Relaxed point defects in MgRb2Zn2Si2H10 (C2/c)

Each is one defect in a periodic cell, named by the atoms that it adds and removes. Nearby atoms may have rearranged, and its site needn't be the most stable one. Unless it was free, the lattice is the bulk crystal's, which may come from another functional.

One Zn vacancy (H80Mg8Rb16Si16Zn15), relaxed in r2SCAN:
135
Lattice="9.6056 -5.7155 0.0043 19.2112 0 0.0087 -3.3578 0 19.3198" pbc="T T T"
H 1.434 -0.422 0.192
H 11.076 -0.416 0.169
H 6.199 -3.251 0.274
H 15.813 -3.317 0.257
H 13.369 -0.104 0.332
H 18.119 -3.112 0.417
H 8.501 -3.048 0.408
H 3.716 -0.108 0.413
Si 21.679 -5.148 0.721
Si 12.017 -5.15 0.774
Si 16.856 -2.384 0.805
Si 7.247 -2.296 0.783
Rb 10.397 -2.174 2.509
Rb 19.997 -2.139 2.515
Rb 24.813 -5.032 2.613
Rb 15.08 -5.032 2.687
Zn 21.604 -4.989 3.123
Zn 11.871 -4.995 3.192
Zn 16.707 -2.181 3.214
Zn 7.11 -2.12 3.192
H 19.981 -4.993 3.53
H 10.274 -4.993 3.645
H 5.527 -2.165 3.648
H 22.289 -3.62 3.73
H 15.124 -2.126 3.67
H 12.69 -0.649 3.718
H 12.607 -3.639 3.793
H 7.878 -3.478 3.783
H 17.493 -0.839 3.804
H 2.984 -0.654 3.782
H 17.347 -3.588 3.947
H 7.793 -0.726 3.873
Mg 18.545 -4.991 4.7
Mg 8.738 -4.986 4.843
Mg 3.921 -2.136 4.885
Mg 13.517 -2.113 4.898
H 9.539 -3.434 5.823
H 11.763 -1.912 5.802
H 14.378 -0.561 5.8
H 26.326 -4.967 5.933
H 23.968 -3.666 5.869
H 19.101 -3.548 5.915
H 21.414 -2.264 5.883
H 19.157 -0.781 5.892
H 4.685 -0.911 5.983
H 9.43 -0.674 5.962
H 14.226 -3.287 6.089
Zn 24.745 -4.981 6.448
Zn 10.276 -2.078 6.435
Zn 19.901 -2.143 6.475
Rb 12.251 -4.998 6.942
Rb 16.58 -2.182 6.929
Rb 6.961 -2.11 6.931
Rb 21.541 -5.005 7.184
H 16.483 -4.885 7.869
Si 10.207 -2.285 8.83
H 5.11 -0.411 8.829
Si 24.776 -5.167 8.868
Si 19.796 -2.294 8.878
Si 15.835 -5.207 9.181
H 8.892 -2.914 9.224
H 11.178 -3.317 9.33
H 18.464 -2.877 9.303
H 14.105 -0.415 9.328
H 16.412 -0.163 9.339
H 20.729 -3.337 9.43
H 13.9 -2.929 9.727
H 9.611 -5.177 9.86
H 19.185 -5.191 9.885
H 4.306 -2.52 9.945
H 7.24 -0.314 9.895
H 6.624 -2.585 9.99
H 2.257 -0.015 10.031
H 16.152 -2.376 10.057
H 11.812 -0.008 10.065
Si 5.433 -3.407 10.413
Si 10.454 -0.571 10.416
Si 0.885 -0.547 10.4
Si 15.125 -3.396 10.456
Rb 8.7 -3.549 12.076
Rb 18.343 -3.548 12.18
Rb 13.526 -0.693 12.282
Rb 3.886 -0.738 12.429
Zn 5.477 -3.588 12.828
Zn 0.671 -0.706 12.808
Zn 10.282 -0.73 12.824
Zn 15.069 -3.581 12.875
H -0.929 -0.716 13.259
H 8.69 -0.722 13.296
H 6.249 -4.955 13.384
H 15.844 -4.95 13.396
H 3.913 -3.602 13.404
H 13.496 -3.588 13.376
H 6.241 -2.225 13.428
H 15.83 -2.217 13.435
H 1.408 -2.08 13.428
H 11.023 -2.095 13.426
H 11.002 -5.061 13.464
H 20.63 -5.08 13.458
Mg 11.869 -3.571 14.503
Mg 21.493 -3.592 14.509
Mg 7.122 -0.735 14.472
Mg 16.721 -0.703 14.467
H 12.769 -5.079 15.507
H 7.971 -4.934 15.526
H 17.57 -4.934 15.518
H 7.982 -2.197 15.516
H 17.596 -2.199 15.47
H 3.152 -2.081 15.524
H 22.365 -5.078 15.575
H 19.908 -3.586 15.632
H 12.76 -2.088 15.555
H 5.483 -0.727 15.569
H 15.096 -0.725 15.596
H 10.305 -3.573 15.658
Zn 8.714 -3.568 16.129
Zn 18.32 -3.564 16.107
Zn 3.913 -0.726 16.125
Zn 13.528 -0.733 16.159
Rb 5.46 -3.56 16.787
Rb 15.076 -3.562 16.766
Rb 0.671 -0.676 16.788
Rb 10.281 -0.681 16.799
Si 8.599 -3.399 18.538
Si 18.213 -3.383 18.51
Si 3.84 -0.562 18.532
Si 13.47 -0.606 18.584
H 12.182 -5.55 18.92
H 7.321 -2.683 18.899
H 16.925 -2.695 18.892
H 21.815 -5.587 18.973
H 14.491 -5.327 19.05
H 19.22 -2.405 19.049
H 24.117 -5.374 19.12
H 9.617 -2.432 19.078
